Relaxed structures: P6322 Ni3N(10-11) on Fmmm Rb2P3(111)

4 cells of Ni3N(10-11) on 2 of Rb2P3(111), with [1-10-1] along [01-1]; the film is strained by +2.5% and −3.4% in the plane and +0.5% along its normal. The learned potential PET-MAD placed the film on the substrate, for up to three pairs of terminations. DFT then relaxed up to 6 Å on each side of the interface, with the rest of the substrate held and the rest of the film rigid, and the same atoms of each slab alone.

The interface (32 N, 96 Ni, 48 P and 32 Rb atoms), relaxed in r2SCAN+rVV10:
208
Lattice="-3.5027 7.9866 0 -9.6204 -7.9866 0 0 0 48" pbc="T T F"
P -9.701 -7.072 7.424
P -6.642 0.914 7.424
Rb -9.895 2.041 7.432
Rb -3.333 2.041 7.432
Rb -11.107 -1.928 7.735
Rb -4.546 -1.928 7.735
P -9.743 -5.092 8.238
P -6.685 2.894 8.238
P -7.863 -0.624 8.282
P -1.302 -0.624 8.282
P -9.171 -0.159 9.933
P -2.609 -0.159 9.933
P -10.978 -4.634 9.955
P -7.919 3.353 9.955
Rb -7.696 -3.293 10.631
Rb -4.637 4.693 10.631
Rb -9.001 -7.324 10.817
Rb -5.942 0.663 10.817
P -9.181 1.818 10.798
P -2.62 1.818 10.798
P -6.183 -1.703 13.412
Rb -9.422 -0.524 13.407
Rb -2.86 -0.524 13.407
P -3.125 6.284 13.412
Rb -10.73 -4.602 13.595
Rb -7.671 3.385 13.595
P -7.449 -3.251 14.202
P -4.391 4.736 14.202
P -12.745 0.255 14.292
P -6.184 0.255 14.292
P -8.715 -2.813 15.884
P -5.657 5.173 15.884
P -7.449 0.693 15.974
P -0.888 0.693 15.974
Rb -7.228 -5.943 16.581
Rb -4.169 2.044 16.581
Rb -12.039 -2.034 16.769
Rb -5.477 -2.034 16.769
P -8.715 -0.855 16.764
P -2.154 -0.855 16.764
P -5.74 -4.386 19.384
Rb -8.978 -3.207 19.378
P -2.681 3.601 19.384
Rb -5.919 4.78 19.378
Rb -7.228 0.702 19.567
Rb -0.666 0.702 19.567
P -10.508 2.053 20.173
P -3.947 2.053 20.173
P -5.74 -2.428 20.264
P -2.681 5.559 20.264
P -8.271 -5.496 21.855
P -7.005 -1.99 21.945
P -5.213 2.49 21.855
P -3.947 5.996 21.945
Rb -10.286 -0.64 22.552
Rb -3.725 -0.64 22.552
P -8.271 -3.538 22.735
Rb -8.536 3.269 22.74
Rb -1.974 3.269 22.74
P -5.213 4.448 22.735
Rb -3.792 6.337 25.193
Rb -6.536 -1.988 25.266
P -8.791 1.019 25.321
Rb -5.487 2.227 25.303
Rb -8.564 -5.904 25.467
P -2.271 1.338 25.725
P -10.06 -0.631 26.098
P -3.5 -0.335 26.447
P -8.973 2.907 26.391
P -2.714 3.228 26.868
Rb -6.943 0.223 27.767
Rb -8.743 -3.264 27.894
Rb -6.645 4.518 27.862
P -10.32 -0.449 28.276
Rb -3.74 6.692 28.419
P -7.757 -6.415 28.714
P -3.338 -0.399 28.662
P -1.661 2.825 28.739
P -9.423 2.859 28.782
Ni -3.753 3.231 29.072
Ni -9.573 -5.76 29.741
Ni -9.218 0.78 29.68
P -4.638 1.176 29.737
Ni -4.942 -1.312 29.835
Ni -2.3 1.058 29.982
Ni -6.408 -3.449 30.144
Ni -10.602 -1.426 30.203
Ni -5.923 2.73 30.305
Ni -11.456 -3.772 30.454
N -3.716 4.378 30.64
Ni -2.488 -1.412 30.677
Ni -7.237 -5.701 30.782
Ni -6.447 0.382 30.838
Ni -8.223 -1.424 31.005
Ni -4.158 -3.379 31.16
N -8.23 0.375 31.292
Ni -12.439 0.477 31.263
Ni -8.869 -3.824 31.407
N -8.926 -5.672 31.498
N -4.134 -1.608 31.461
Ni -8.186 2.201 31.467
Ni -3.582 2.681 31.464
Ni -3.273 5.976 31.481
N -7.294 -2.856 31.667
Ni -4.059 0.257 31.705
N -11.411 -0.918 31.801
Ni -5.177 4.488 31.839
N -6.662 3.274 31.868
N -2.463 1.265 31.956
Ni -10.672 -5.578 32.061
Ni -5.881 -1.687 32.109
Ni -9.955 0.257 32.086
Ni -10.425 -2.282 32.542
Ni -1.43 -0.148 32.517
Ni -6.305 -4.176 32.58
Ni -5.714 1.896 32.688
Ni -8.098 -5.947 33.126
Ni -3.278 -1.897 33.076
Ni -7.514 0.063 33.059
Ni -2.578 4.079 33.142
Ni -7.964 -2.413 33.453
Ni -12.079 -0.462 33.524
Ni -7.318 3.631 33.569
Ni -3.133 1.607 33.655
Ni -4.361 5.793 33.883
Ni -9.798 -4.191 34.015
Ni -5.023 -0.167 34.026
Ni -9.147 1.819 33.973
N -9.66 -2.386 34.249
N -0.692 -0.405 34.244
N -5.555 -4.363 34.271
N -4.909 1.637 34.319
Ni -5.463 -2.552 34.498
Ni -9.616 -0.579 34.495
Ni -0.631 1.407 34.495
Ni -4.793 3.457 34.474
N -3.286 4.526 34.748
N -8.747 -5.488 34.791
N -3.942 -1.482 34.768
N -8.108 0.498 34.753
Ni -7.276 -4.353 35.004
Ni -11.409 -2.363 35.003
Ni -2.427 -0.395 34.99
Ni -6.648 1.631 35.032
Ni -7.084 -0.867 35.466
Ni -11.24 1.129 35.466
Ni -2.273 3.126 35.466
Ni -6.43 5.123 35.466
Ni -8.903 -2.608 35.953
Ni -4.093 1.386 35.953
Ni -8.25 3.382 35.953
Ni -3.44 7.375 35.953
Ni -9.391 -5.053 36.456
Ni -4.581 -1.059 36.456
Ni -8.737 0.937 36.456
Ni -3.927 4.931 36.456
Ni -6.446 -2.865 36.892
Ni -10.603 -0.868 36.892
Ni -1.636 1.129 36.892
Ni -5.793 3.125 36.892
N -6.327 -1.065 37.164
N -10.483 0.932 37.164
N -1.517 2.928 37.164
N -5.673 4.925 37.164
Ni -6.887 -5.247 37.38
Ni -11.043 -3.25 37.38
Ni -2.077 -1.253 37.38
Ni -6.233 0.743 37.38
N -5.375 -4.168 37.66
N -9.532 -2.172 37.66
N -0.565 -0.175 37.66
N -4.722 1.822 37.66
Ni -8.719 -7.024 37.906
Ni -3.909 -3.03 37.906
Ni -8.066 -1.034 37.906
Ni -3.255 2.96 37.906
Ni -8.473 -3.536 38.329
Ni -3.663 0.457 38.329
Ni -7.819 2.454 38.329
Ni -3.009 6.447 38.329
Ni -10.351 -5.318 38.843
Ni -5.54 -1.324 38.843
Ni -9.697 0.672 38.843
Ni -4.887 4.666 38.843
Ni -6.031 -3.758 39.345
Ni -10.188 -1.761 39.345
Ni -1.221 0.236 39.345
Ni -5.377 2.232 39.345
Ni -7.84 -5.517 39.795
Ni -3.029 -1.523 39.795
Ni -7.186 0.473 39.795
Ni -2.376 4.467 39.795
N -7.767 -3.716 40.081
N -11.924 -1.719 40.081
N -2.957 0.277 40.081
N -7.114 2.274 40.081
Ni -7.579 -1.951 40.245
Ni -11.736 0.046 40.245
Ni -2.769 2.043 40.245
Ni -6.925 4.039 40.245
N -6.219 -0.833 40.504
N -10.376 1.164 40.504
N -1.409 3.16 40.504
N -5.566 5.157 40.504
Ni -9.514 -3.882 40.577
Ni -4.704 0.111 40.577
Ni -8.86 2.108 40.577
Ni -4.05 6.101 40.577

The strained slab of P6322 Ni3N(10-11) alone (32 N and 96 Ni atoms), relaxed in r2SCAN+rVV10:
128
Lattice="-3.5027 7.9866 0 -9.6204 -7.9866 0 0 0 24" pbc="T T F"
Ni -9.946 -5.371 6.608
Ni -5.135 -1.378 6.608
Ni -9.292 0.619 6.608
Ni -4.482 4.612 6.608
Ni -6.494 -3.346 7.102
Ni -10.651 -1.349 7.101
Ni -1.684 0.647 7.102
Ni -5.84 2.643 7.102
Ni -7.157 -5.623 7.528
Ni -11.314 -3.626 7.528
Ni -2.347 -1.63 7.528
Ni -6.504 0.366 7.528
Ni -8.957 -7.436 7.865
Ni -4.147 -3.442 7.866
Ni -8.304 -1.446 7.866
Ni -3.493 2.548 7.865
N -8.901 -5.625 7.998
N -4.09 -1.632 8
N -8.247 0.365 7.999
N -3.436 4.358 7.999
Ni -8.843 -3.814 8.299
Ni -4.033 0.18 8.299
Ni -8.189 2.177 8.299
Ni -3.38 6.17 8.299
N -7.295 -2.796 8.586
N -11.452 -0.8 8.587
N -2.485 1.197 8.586
N -6.642 3.194 8.586
Ni -5.838 -1.659 8.925
Ni -9.994 0.337 8.925
Ni -1.027 2.334 8.925
Ni -5.184 4.33 8.925
Ni -6.283 -4.176 9.384
Ni -10.439 -2.179 9.384
Ni -1.472 -0.182 9.384
Ni -5.629 1.814 9.384
Ni -8.149 -5.905 9.824
Ni -3.338 -1.912 9.824
Ni -7.495 0.085 9.824
Ni -2.684 4.078 9.824
Ni -7.948 -2.382 10.31
Ni -12.104 -0.385 10.31
Ni -3.138 1.612 10.31
Ni -7.294 3.608 10.31
Ni -9.821 -4.17 10.773
Ni -5.011 -0.177 10.773
Ni -9.167 1.82 10.774
Ni -4.357 5.813 10.773
N -5.519 -4.365 11.056
N -9.676 -2.368 11.056
N -0.709 -0.372 11.056
N -4.865 1.625 11.056
Ni -5.447 -2.558 11.283
Ni -9.603 -0.561 11.283
Ni -0.636 1.435 11.283
Ni -4.793 3.432 11.283
N -8.74 -5.477 11.518
N -3.93 -1.484 11.518
N -8.086 0.513 11.518
N -3.276 4.506 11.518
Ni -7.269 -4.362 11.772
Ni -11.425 -2.365 11.772
Ni -2.459 -0.368 11.772
Ni -6.615 1.628 11.772
Ni -7.072 -0.86 12.235
Ni -11.228 1.137 12.235
Ni -2.262 3.133 12.235
Ni -6.418 5.13 12.235
Ni -8.892 -2.601 12.722
Ni -4.082 1.393 12.722
Ni -8.238 3.389 12.722
Ni -3.428 7.383 12.722
Ni -9.379 -5.045 13.226
Ni -4.569 -1.052 13.226
Ni -8.726 0.944 13.226
Ni -3.915 4.938 13.226
Ni -6.435 -2.858 13.662
Ni -10.591 -0.861 13.662
Ni -1.624 1.136 13.662
Ni -5.781 3.132 13.662
N -6.315 -1.058 13.933
N -10.472 0.939 13.933
N -1.505 2.935 13.933
N -5.662 4.932 13.933
Ni -6.875 -5.239 14.149
Ni -11.032 -3.243 14.149
Ni -2.065 -1.246 14.149
Ni -6.222 0.75 14.149
N -5.364 -4.161 14.429
N -9.52 -2.165 14.429
N -0.554 -0.168 14.429
N -4.71 1.829 14.429
Ni -8.708 -7.017 14.674
Ni -3.897 -3.023 14.674
Ni -8.054 -1.027 14.674
Ni -3.244 2.967 14.674
Ni -8.461 -3.529 15.098
Ni -3.651 0.464 15.098
Ni -7.808 2.461 15.098
Ni -2.997 6.454 15.098
Ni -10.339 -5.311 15.611
Ni -5.529 -1.317 15.611
Ni -9.685 0.679 15.611
Ni -4.875 4.673 15.611
Ni -6.019 -3.751 16.114
Ni -10.176 -1.754 16.114
Ni -1.209 0.243 16.114
Ni -5.366 2.239 16.114
Ni -7.828 -5.51 16.564
Ni -3.018 -1.516 16.564
Ni -7.174 0.48 16.564
Ni -2.364 4.474 16.564
N -7.756 -3.709 16.85
N -11.912 -1.712 16.85
N -2.946 0.284 16.85
N -7.102 2.281 16.85
Ni -7.567 -1.944 17.014
Ni -11.724 0.053 17.014
Ni -2.757 2.05 17.014
Ni -6.914 4.046 17.014
Ni -9.502 -3.875 17.346
N -6.208 -0.826 17.273
Ni -4.692 0.118 17.346
N -10.364 1.171 17.273
Ni -8.848 2.115 17.346
N -1.397 3.167 17.273
N -5.554 5.164 17.273
Ni -4.038 6.108 17.346

The interface (32 N, 96 Ni, 48 P and 32 Rb atoms), relaxed in r2SCAN+rVV10:
208
Lattice="-3.5027 7.9866 0 -9.6204 -7.9866 0 0 0 46.08" pbc="T T F"
P -9.701 -7.072 6.516
P -6.642 0.914 6.516
Rb -9.895 2.041 6.524
Rb -3.333 2.041 6.524
Rb -11.107 -1.928 6.828
Rb -4.546 -1.928 6.828
P -9.743 -5.092 7.33
P -6.685 2.894 7.33
P -7.863 -0.624 7.374
P -1.302 -0.624 7.374
P -10.978 -4.634 9.047
P -9.171 -0.159 9.025
P -2.609 -0.159 9.025
P -7.919 3.353 9.047
Rb -7.696 -3.293 9.723
Rb -4.637 4.693 9.723
Rb -9.001 -7.324 9.909
Rb -5.942 0.663 9.909
P -9.181 1.818 9.89
P -2.62 1.818 9.89
P -6.183 -1.703 12.505
Rb -9.422 -0.524 12.499
Rb -2.86 -0.524 12.499
P -3.125 6.284 12.505
Rb -10.73 -4.602 12.687
Rb -7.671 3.385 12.687
P -7.449 -3.251 13.294
P -4.391 4.736 13.294
P -12.745 0.255 13.384
P -6.184 0.255 13.384
P -8.715 -2.813 14.976
P -5.657 5.173 14.976
P -7.449 0.693 15.066
P -0.888 0.693 15.066
Rb -7.228 -5.943 15.673
Rb -4.169 2.044 15.673
Rb -12.039 -2.034 15.861
Rb -5.477 -2.034 15.861
P -8.715 -0.855 15.856
P -2.154 -0.855 15.856
P -5.74 -4.386 18.476
Rb -8.978 -3.207 18.471
P -2.681 3.601 18.476
Rb -5.919 4.78 18.471
Rb -7.228 0.702 18.659
Rb -0.666 0.702 18.659
P -10.508 2.053 19.266
P -3.947 2.053 19.266
P -5.74 -2.428 19.356
P -2.681 5.559 19.356
P -8.271 -5.496 20.947
P -5.213 2.49 20.947
P -7.005 -1.99 21.038
P -3.947 5.996 21.038
Rb -10.286 -0.64 21.645
Rb -3.725 -0.64 21.645
P -8.271 -3.538 21.827
Rb -8.536 3.269 21.833
Rb -1.974 3.269 21.833
P -5.213 4.448 21.827
Rb -6.533 -1.87 24.211
Rb -8.541 -5.854 24.369
P -2.41 1.147 24.389
Rb -3.653 6.08 24.466
Rb -5.676 2.001 24.676
P -8.753 1.001 24.771
P -3.47 -0.564 25.269
P -9.033 3.112 25.302
P -10.221 -0.478 25.448
P -2.706 2.974 25.546
Rb -9.896 -3.438 26.897
Rb -0.793 0.387 27.031
Rb -6.001 4.664 27.014
Rb -7.265 -1.19 27.201
P -4.075 -0.341 27.33
P -5.94 -4.695 27.523
P -10.641 -0.306 27.642
P -2.955 2.915 27.703
P -7.625 -6.078 27.781
P -6.356 1.482 28.347
Ni -7.552 -3.648 28.824
Ni -3.379 1.104 28.783
Ni -7.776 2.967 28.899
Ni -12.066 -1.26 28.962
Ni -3.321 4.437 29.172
Ni -3.893 -1.28 29.322
Ni -8.769 -5.558 29.49
Ni -9.706 -1.182 29.627
Ni -7.987 0.627 29.596
Ni -5.146 2.759 29.728
Ni -5.54 -3.142 29.847
N -8.691 -2.743 29.956
Ni -0.945 0.805 30.011
N -4.947 4.576 29.989
N -5.588 -1.381 30.064
Ni -4.903 6.359 30.132
N -10.437 -5.387 30.163
Ni -10.345 -3.583 30.201
Ni -5.569 0.424 30.17
N -9.685 0.556 30.227
Ni -9.852 2.379 30.163
N -3.361 7.361 30.419
Ni -7.351 -1.538 30.569
N -4.002 1.457 30.564
N -8.204 3.448 30.628
Ni -6.681 4.594 30.614
Ni -11.471 0.478 30.725
Ni -2.566 2.597 30.717
Ni -11.987 -1.989 31.249
Ni -3.006 0.061 31.228
Ni -7.867 -3.875 31.265
Ni -7.148 2.132 31.306
Ni -4.829 -1.666 31.722
Ni -4.229 4.301 31.674
Ni -9.616 -5.699 31.795
Ni -8.937 0.183 31.821
Ni -9.5 -2.164 32.2
Ni -0.498 -0.212 32.216
Ni -4.67 1.857 32.233
Ni -5.357 -4.136 32.274
Ni -2.381 -1.947 32.623
Ni -6.526 0.071 32.633
Ni -7.184 -5.926 32.655
Ni -11.349 -3.961 32.655
N -7.114 -4.11 32.942
N -11.202 -2.156 32.913
N -2.24 -0.154 32.931
N -6.411 1.865 32.973
Ni -7.026 -2.293 33.136
Ni -11.16 -0.34 33.151
Ni -2.177 1.653 33.162
Ni -6.339 3.68 33.178
N -5.491 -1.245 33.419
N -9.651 0.738 33.44
N -4.819 4.743 33.411
N -10.291 -5.258 33.451
Ni -8.828 -4.116 33.687
Ni -3.992 -0.138 33.658
Ni -8.161 1.857 33.68
Ni -3.336 5.84 33.667
Ni -9.27 -6.634 34.14
Ni -4.473 -2.605 34.14
Ni -3.806 3.375 34.128
Ni -8.637 -0.633 34.158
Ni -6.293 -4.369 34.627
Ni -10.45 -2.373 34.627
Ni -1.483 -0.376 34.627
Ni -5.64 1.621 34.627
Ni -10.929 -4.822 35.114
Ni -6.119 -0.829 35.114
Ni -10.275 1.168 35.114
Ni -5.465 5.161 35.114
Ni -7.974 -2.625 35.566
Ni -12.13 -0.628 35.566
Ni -3.163 1.368 35.566
Ni -7.32 3.365 35.566
N -8.531 -6.809 35.833
N -3.721 -2.816 35.833
N -7.877 -0.819 35.833
N -3.067 3.174 35.833
Ni -8.428 -5.004 36.064
Ni -3.617 -1.011 36.064
Ni -7.774 0.986 36.064
Ni -2.964 4.979 36.064
N -6.895 -3.94 36.318
N -11.052 -1.944 36.318
N -2.085 0.053 36.318
N -6.242 2.05 36.318
Ni -5.445 -2.79 36.608
Ni -9.602 -0.793 36.608
Ni -0.635 1.203 36.608
Ni -4.792 3.2 36.608
Ni -10.011 -3.32 37.008
Ni -5.201 0.673 37.008
Ni -9.357 2.669 37.008
Ni -4.547 6.663 37.008
Ni -7.082 -1.043 37.474
Ni -11.238 0.954 37.474
Ni -2.272 2.95 37.474
Ni -6.428 4.947 37.474
Ni -7.592 -3.565 37.995
Ni -11.748 -1.568 37.995
Ni -2.782 0.429 37.995
Ni -6.938 2.425 37.995
Ni -9.327 -5.311 38.643
Ni -4.516 -1.317 38.643
Ni -8.673 0.679 38.643
Ni -3.863 4.673 38.643
N -9.301 -3.493 38.737
N -4.491 0.5 38.737
N -8.647 2.497 38.737
N -3.837 6.49 38.737
Ni -4.939 -3.733 39.019
Ni -9.095 -1.736 39.019
Ni -0.129 0.261 39.019
Ni -4.285 2.257 39.019
N -8.292 -6.655 39.306
Ni -6.859 -5.523 39.314
Ni -11.015 -3.526 39.314
N -3.482 -2.662 39.306
Ni -2.048 -1.53 39.314
N -7.638 -0.665 39.306
Ni -6.205 0.467 39.314
N -2.828 3.328 39.306
Ni -6.617 -2.094 39.572
Ni -10.773 -0.098 39.572
Ni -1.806 1.899 39.572
Ni -5.963 3.896 39.572

The strained slab of P6322 Ni3N(10-11) alone (32 N and 96 Ni atoms), relaxed in r2SCAN+rVV10:
128
Lattice="-3.5027 7.9866 0 -9.6204 -7.9866 0 0 0 24" pbc="T T F"
Ni -7.983 -3.231 6.718
Ni -12.141 -1.233 6.718
Ni -3.174 0.763 6.718
Ni -7.329 2.758 6.718
Ni -8.73 -5.376 7.225
Ni -3.92 -1.382 7.225
Ni -8.077 0.614 7.225
Ni -3.266 4.608 7.225
Ni -5.709 -3.165 7.54
Ni -9.866 -1.168 7.54
Ni -0.899 0.828 7.539
Ni -5.055 2.825 7.539
N -10.43 -5.38 7.725
N -5.62 -1.386 7.725
N -9.776 0.611 7.725
N -4.966 4.604 7.725
Ni -10.439 -3.575 7.865
Ni -5.629 0.419 7.864
Ni -9.786 2.415 7.864
Ni -4.975 6.409 7.865
N -8.845 -2.561 8.106
N -4.035 1.432 8.107
N -8.191 3.428 8.106
N -3.381 7.422 8.107
Ni -7.359 -1.404 8.364
Ni -11.515 0.593 8.365
Ni -2.549 2.589 8.365
Ni -6.705 4.586 8.364
Ni -7.827 -3.909 9.002
Ni -11.983 -1.912 9.002
Ni -3.017 0.085 9.002
Ni -7.173 2.081 9.002
Ni -9.681 -5.676 9.444
Ni -4.871 -1.683 9.444
Ni -9.027 0.314 9.444
Ni -4.217 4.307 9.444
Ni -5.314 -4.153 9.902
Ni -9.47 -2.156 9.902
Ni -0.503 -0.16 9.903
Ni -4.66 1.837 9.903
Ni -7.198 -5.925 10.347
Ni -11.354 -3.928 10.347
Ni -2.388 -1.931 10.347
Ni -6.544 0.065 10.347
N -7.045 -4.122 10.648
N -11.201 -2.126 10.649
N -2.235 -0.129 10.649
N -6.391 1.868 10.649
Ni -7.001 -2.308 10.855
Ni -11.157 -0.312 10.855
Ni -2.191 1.685 10.855
Ni -6.347 3.682 10.855
N -10.291 -5.232 11.124
N -5.481 -1.239 11.124
N -9.637 0.758 11.124
N -4.827 4.751 11.124
Ni -8.803 -4.123 11.382
Ni -3.993 -0.129 11.382
Ni -8.149 1.867 11.382
Ni -3.339 5.861 11.382
Ni -9.273 -6.604 11.836
Ni -4.463 -2.611 11.836
Ni -8.62 -0.614 11.836
Ni -3.81 3.379 11.836
Ni -6.282 -4.355 12.326
Ni -10.439 -2.359 12.326
Ni -1.472 -0.362 12.326
Ni -5.629 1.635 12.326
Ni -10.918 -4.808 12.813
Ni -6.108 -0.815 12.813
Ni -10.264 1.182 12.813
Ni -5.454 5.175 12.813
Ni -7.963 -2.611 13.265
Ni -12.119 -0.614 13.265
Ni -3.152 1.382 13.265
Ni -7.309 3.379 13.265
N -8.52 -6.795 13.532
N -3.71 -2.802 13.532
N -7.866 -0.805 13.532
N -3.056 3.188 13.532
Ni -8.416 -4.99 13.763
Ni -3.606 -0.997 13.763
Ni -7.763 1 13.763
Ni -2.953 4.993 13.763
N -6.884 -3.926 14.017
N -11.041 -1.93 14.017
N -2.074 0.067 14.017
N -6.231 2.064 14.017
Ni -5.434 -2.776 14.307
Ni -9.591 -0.779 14.307
Ni -0.624 1.217 14.307
Ni -4.78 3.214 14.307
Ni -10 -3.306 14.706
Ni -5.189 0.687 14.706
Ni -9.346 2.683 14.706
Ni -4.536 6.677 14.706
Ni -7.071 -1.029 15.173
Ni -11.227 0.968 15.173
Ni -2.261 2.964 15.173
Ni -6.417 4.961 15.173
Ni -7.581 -3.551 15.694
Ni -11.737 -1.554 15.694
Ni -2.771 0.443 15.694
Ni -6.927 2.439 15.694
Ni -9.316 -5.297 16.342
Ni -4.505 -1.303 16.342
Ni -8.662 0.693 16.342
Ni -3.852 4.686 16.342
N -9.29 -3.479 16.436
N -4.48 0.514 16.436
N -8.636 2.511 16.436
N -3.826 6.504 16.436
Ni -9.738 -7.712 16.718
Ni -4.928 -3.719 16.718
Ni -9.084 -1.722 16.718
Ni -4.274 2.271 16.718
N -8.281 -6.641 17.005
Ni -6.848 -5.509 17.013
Ni -11.004 -3.512 17.013
N -3.47 -2.648 17.005
Ni -2.037 -1.516 17.013
N -7.627 -0.651 17.005
Ni -6.194 0.481 17.013
N -2.817 3.342 17.005
Ni -6.605 -2.08 17.27
Ni -10.762 -0.084 17.27
Ni -1.795 1.913 17.27
Ni -5.952 3.91 17.27

The interface (32 N, 96 Ni, 48 P and 32 Rb atoms), relaxed in r2SCAN+rVV10:
208
Lattice="-3.5027 7.9866 0 -9.6204 -7.9866 0 0 0 48" pbc="T T F"
P -9.701 -7.072 7.079
P -6.642 0.914 7.079
Rb -9.895 2.041 7.087
Rb -3.333 2.041 7.087
Rb -11.107 -1.928 7.391
Rb -4.546 -1.928 7.391
P -9.743 -5.092 7.893
P -7.863 -0.624 7.937
P -1.302 -0.624 7.937
P -6.685 2.894 7.893
P -10.978 -4.634 9.61
P -9.171 -0.159 9.588
P -2.609 -0.159 9.588
P -7.919 3.353 9.61
Rb -7.696 -3.293 10.286
Rb -4.637 4.693 10.286
Rb -9.001 -7.324 10.472
Rb -5.942 0.663 10.472
P -9.181 1.818 10.453
P -2.62 1.818 10.453
P -6.183 -1.703 13.068
Rb -9.422 -0.524 13.062
Rb -2.86 -0.524 13.062
P -3.125 6.284 13.068
Rb -10.73 -4.602 13.25
Rb -7.671 3.385 13.25
P -7.449 -3.251 13.857
P -12.745 0.255 13.947
P -6.184 0.255 13.947
P -4.391 4.736 13.857
P -8.715 -2.813 15.539
P -5.657 5.173 15.539
P -7.449 0.693 15.629
P -0.888 0.693 15.629
Rb -7.228 -5.943 16.236
Rb -4.169 2.044 16.236
Rb -12.039 -2.034 16.424
Rb -5.477 -2.034 16.424
P -8.715 -0.855 16.419
P -2.154 -0.855 16.419
P -5.74 -4.386 19.039
Rb -8.978 -3.207 19.034
P -2.681 3.601 19.039
Rb -5.919 4.78 19.034
Rb -7.228 0.702 19.222
Rb -0.666 0.702 19.222
P -10.508 2.053 19.829
P -3.947 2.053 19.829
P -5.74 -2.428 19.919
P -2.681 5.559 19.919
P -8.271 -5.496 21.511
P -5.213 2.49 21.511
P -7.005 -1.99 21.601
P -3.947 5.996 21.601
Rb -10.286 -0.64 22.208
Rb -3.725 -0.64 22.208
P -8.271 -3.538 22.39
Rb -8.536 3.269 22.396
Rb -1.974 3.269 22.396
P -5.213 4.448 22.39
P -8.764 0.879 24.912
Rb -8.531 -5.979 24.958
P -2.271 1.032 25
Rb -5.482 2.046 25.069
Rb -6.714 -2.076 25.164
Rb -3.704 5.936 25.182
P -10.078 -0.718 25.534
P -3.417 -0.662 25.656
P -8.88 2.801 25.91
P -2.367 2.888 26.106
P -11.138 -0.563 27.42
P -4.644 -0.481 27.428
P -6.483 -4.936 27.79
Rb -9.556 -3.568 27.84
Rb -8.018 0.31 27.996
P -3.486 3.092 28.009
Rb -6.655 4.412 27.994
Rb -1.303 0.47 28.111
P -11.383 1.423 28.217
P -4.514 1.275 28.677
Ni -6.523 -4.834 30.04
Ni -5.95 1.222 30.248
Ni -2.733 3.374 30.198
Ni -8.259 -6.623 30.39
Ni -10.635 -2.712 30.419
Ni -1.737 -0.894 30.5
N -8.25 -4.809 30.701
Ni -3.445 1.012 30.707
N -2.775 5.131 30.69
Ni -3.551 -2.604 30.765
N -3.498 -0.826 30.834
Ni -7.727 -0.632 30.76
N -7.678 1.163 30.799
Ni -8.207 -3.047 31.008
Ni -12.412 -1.065 30.967
Ni -7.594 2.953 31.012
N -1.877 2.024 31.125
N -10.896 -0.006 31.216
N -6.07 3.976 31.233
Ni -10.004 -4.868 31.31
N -6.716 -1.994 31.261
Ni -4.515 5.01 31.27
Ni -5.25 -0.881 31.389
Ni -9.417 1.138 31.408
Ni -5.717 -3.351 31.928
Ni -0.851 0.749 31.914
Ni -9.835 -1.245 31.995
Ni -5.033 2.679 31.953
Ni -7.569 -5.095 32.407
Ni -2.772 -1.085 32.548
Ni -6.878 0.907 32.497
Ni -2.146 4.831 32.455
Ni -2.578 2.403 32.804
Ni -11.546 0.461 32.883
Ni -7.348 -1.59 32.995
Ni -6.698 4.395 32.978
Ni -4.454 0.657 33.348
Ni -3.819 6.646 33.328
Ni -9.282 -3.342 33.35
Ni -8.611 2.643 33.379
N -9.777 -7.53 33.643
N -4.284 2.449 33.636
N -4.962 -3.549 33.65
N -9.115 -1.543 33.679
Ni -9.717 -5.714 33.856
Ni -4.904 -1.736 33.87
Ni -9.057 0.276 33.891
Ni -4.253 4.26 33.867
N -8.207 -4.644 34.12
N -2.752 5.34 34.125
N -3.407 -0.636 34.176
N -7.538 1.35 34.156
Ni -6.709 -3.554 34.375
Ni -10.883 -1.54 34.364
Ni -1.894 0.476 34.367
Ni -6.035 2.449 34.394
Ni -11.346 -4.023 34.838
Ni -10.694 1.973 34.84
Ni -6.518 -0.026 34.854
Ni -5.873 5.969 34.86
Ni -8.353 -1.775 35.333
Ni -12.51 0.221 35.333
Ni -3.543 2.218 35.333
Ni -7.699 4.214 35.333
Ni -8.833 -4.217 35.834
Ni -4.023 -0.223 35.834
Ni -8.179 1.773 35.834
Ni -3.369 5.767 35.834
Ni -5.884 -2.023 36.267
Ni -10.04 -0.026 36.267
Ni -1.074 1.97 36.267
Ni -5.23 3.967 36.267
N -10.587 -4.213 36.539
N -5.776 -0.219 36.539
N -9.933 1.777 36.539
N -5.123 5.771 36.539
Ni -6.344 -4.401 36.776
Ni -10.5 -2.404 36.776
Ni -1.534 -0.407 36.776
Ni -5.69 1.589 36.776
N -9.617 -7.338 37.019
N -4.806 -3.345 37.019
N -8.963 -1.348 37.019
N -4.153 2.645 37.019
Ni -8.159 -6.188 37.298
Ni -3.349 -2.194 37.298
Ni -7.505 -0.198 37.298
Ni -2.695 3.796 37.298
Ni -7.924 -2.71 37.738
Ni -12.081 -0.713 37.738
Ni -3.114 1.283 37.738
Ni -7.271 3.28 37.738
Ni -9.814 -4.418 38.209
Ni -5.004 -0.425 38.209
Ni -9.161 1.572 38.209
Ni -4.351 5.565 38.209
Ni -5.457 -2.936 38.671
Ni -9.614 -0.939 38.671
Ni -0.647 1.058 38.671
Ni -4.803 3.054 38.671
Ni -7.354 -4.721 39.27
Ni -11.51 -2.725 39.27
Ni -2.543 -0.728 39.27
Ni -6.7 1.269 39.27
N -7.237 -2.894 39.514
N -11.393 -0.897 39.514
N -2.427 1.1 39.514
N -6.583 3.096 39.514
Ni -7.124 -1.082 39.754
Ni -11.28 0.914 39.754
Ni -2.314 2.911 39.754
Ni -6.47 4.908 39.754
N -10.424 -4.029 39.975
N -5.613 -0.036 39.975
N -9.77 1.961 39.975
N -4.96 5.954 39.975
Ni -8.973 -2.92 40.119
Ni -4.163 1.073 40.119
Ni -8.319 3.07 40.119
Ni -3.509 7.063 40.119
Ni -9.448 -5.449 40.41
Ni -4.638 -1.455 40.41
Ni -8.795 0.541 40.41
Ni -3.984 4.535 40.41
Ni -6.211 -3.147 40.94
Ni -10.368 -1.151 40.94
Ni -1.401 0.846 40.94
Ni -5.557 2.843 40.94
